Relaxed point defects in BiCu3Ni4O12 (Im-3)

Each is one defect in a periodic cell, named by the atoms that it adds and removes. Nearby atoms may have rearranged, and its site needn't be the most stable one. Unless it was free, the lattice is the bulk crystal's, which may come from another functional.

One O vacancy (Bi4Cu12Ni16O47, net moment 16 μB), relaxed in r2SCAN+rVV10:
79
Lattice="7.1787 7.1787 0 0 -7.1787 7.1787 7.1787 0 -7.1787" pbc="T T T"
O 10.847 2.373 -5.813
O 10.784 4.859 -5.819
Ni 9.07 1.792 -5.404
Ni 12.588 5.417 -5.388
O 7.179 -1.069 -5.02
O 8.518 3.517 -4.856
O 13.014 3.6 -4.831
Cu 7.179 -3.592 -3.57
Cu 3.637 -0.025 -3.592
Cu 10.721 -0.025 -3.592
O 5.008 1.232 -3.627
O 9.349 1.232 -3.627
O 11.951 1.376 -3.598
Cu 7.179 3.567 -3.585
Bi 10.819 3.639 -3.586
O 9.526 5.82 -3.584
O 12.031 5.76 -3.569
Cu 7.179 0.04 -3.528
O 8.545 3.603 -2.339
O 12.985 3.585 -2.325
O 7.179 1.295 -2.175
O 7.179 -1.282 -2.148
Ni 5.404 -1.817 -1.758
Ni 8.953 -1.817 -1.758
Ni 5.391 1.811 -1.782
Ni 8.967 1.811 -1.782
Ni 12.543 1.785 -1.79
Ni 8.989 5.376 -1.804
O 10.754 2.326 -1.354
O 10.777 4.834 -1.369
O 2.238 -0.02 -1.254
O 12.12 -0.02 -1.254
O 4.967 -0.017 -1.248
O 9.39 -0.017 -1.248
O 5.925 -4.981 0.039
O 8.433 -4.981 0.039
Cu 7.179 -3.611 0.044
O 5.922 -2.252 0.021
O 8.435 -2.252 0.021
Cu 3.607 -0.004 0
Bi 7.179 -0.007 -0.01
Cu 10.75 -0.004 0
O 5.93 2.241 0.024
O 8.428 2.241 0.024
Cu 3.624 3.596 -0.003
Cu 7.179 3.6 0.005
Cu 10.733 3.596 -0.003
O 5.928 4.967 -0.015
O 8.429 4.967 -0.015
O 2.251 0.025 1.247
O 12.106 0.025 1.247
O 4.959 0.016 1.261
O 9.398 0.016 1.261
O 3.51 -4.805 1.366
O 3.574 -2.32 1.359
Ni 5.288 -5.387 1.775
Ni 1.77 -1.762 1.791
Ni 5.382 -1.808 1.806
Ni 8.976 -1.808 1.806
Ni 5.401 1.795 1.808
Ni 8.957 1.795 1.808
O 7.179 1.242 2.245
O 5.839 -3.662 2.323
O 1.343 -3.578 2.347
O 7.179 -1.287 2.261
O 2.406 -5.803 3.581
Bi 3.539 -3.539 3.592
O 2.327 -1.419 3.609
O 4.832 -1.358 3.595
Cu 7.179 -0.008 3.596
O 5.813 -3.576 4.84
O 1.373 -3.594 4.854
O 7.179 1.257 4.945
O 7.179 -1.246 4.97
Ni 1.814 -5.393 5.389
Ni 5.369 -1.802 5.375
O 3.604 -4.853 5.824
O 3.58 -2.345 5.809
Bi 7.179 -0.048 7.058
